Relaxed crystal structures

PbGeO4 (I-4), relaxed in r2SCAN:
{"group": "I-4", "cell": {"a": 5.633, "c": 7.073}, "sites": [["Pb", "2a", 0, 0, 0], ["Ge", "2c", 0, 0.5, 0.25], ["O", "8g", 0.165, 0.287, 0.1253]]}
